Relaxed crystal structures

Y2(CN2)3 (C2/m), relaxed in HSE06:
{"group": "C2/m", "cell": {"a": 14.297, "b": 3.792, "c": 5.202, "beta": 96.03}, "sites": [["Y", "4i", 0.1343, 0, 0.5697], ["C", "2a", 0, 0, 0], ["C", "4i", 0.3285, 0, 0.9062], ["N", "4i", 0.0115, 0, 0.2355], ["N", "4i", 0.3101, 0, 0.6684], ["N", "4i", 0.3436, 0, 0.138]]}

Si5C2N4 (P31m), relaxed in HSE06:
{"group": "P31m", "cell": {"a": 5.247, "c": 4.916}, "sites": [["Si", "3c", 0.3321, 0, 0], ["Si", "2b", "1/3", "2/3", 0.4784], ["C", "2b", "1/3", "2/3", 0.8563], ["N", "1a", 0, 0, 0.947], ["N", "3c", 0.4078, 0, 0.3456]]}

Si5C2N4 (P63cm), relaxed in HSE06:
{"group": "P6_3cm", "cell": {"a": 5.247, "c": 9.832}, "sites": [["Si", "6c", 0.332, 0, 0], ["Si", "4b", "1/3", "2/3", 0.239], ["C", "4b", "1/3", "2/3", 0.4277], ["N", "2a", 0, 0, 0.4734], ["N", "6c", 0.408, 0, 0.1725]]}

Si5C2N4 (Cm), relaxed in HSE06:
{"group": "Cm", "cell": {"a": 5.197, "b": 9.029, "c": 5.192, "beta": 109.51}, "sites": [["Si", "2a", 0.6667, 0, 0], ["Si", "4b", 0.1828, 0.1638, 0.0023], ["Si", "4b", 0.1789, 0.3344, 0.4845], ["C", "4b", 0.3, 0.3343, 0.8657], ["N", "2a", 0.309, 0, 0.9131], ["N", "2a", 0.7568, 0, 0.3565], ["N", "4b", 0.3269, 0.1929, 0.3555]]}

Si5C2N4 (Cmc21), relaxed in HSE06:
{"group": "Cmc2_1", "cell": {"a": 2.961, "b": 9.86, "c": 15.831}, "sites": [["Si", "4a", 0, 0.0422, 0.068], ["Si", "4a", 0, 0.7486, 0.1638], ["Si", "4a", 0, 0.0126, 0.2478], ["Si", "4a", 0, 0.2847, 0.3319], ["Si", "4a", 0, 0.5669, 0.4152], ["C", "4a", 0, 0.1991, 0.2262], ["C", "4a", 0, 0.4682, 0.3138], ["N", "4a", 0, 0.6379, 0.0773], ["N", "4a", 0, 0.9243, 0.1508], ["N", "4a", 0, 0.7347, 0.3833], ["N", "4a", 0, 0.0363, 0.4708]]}
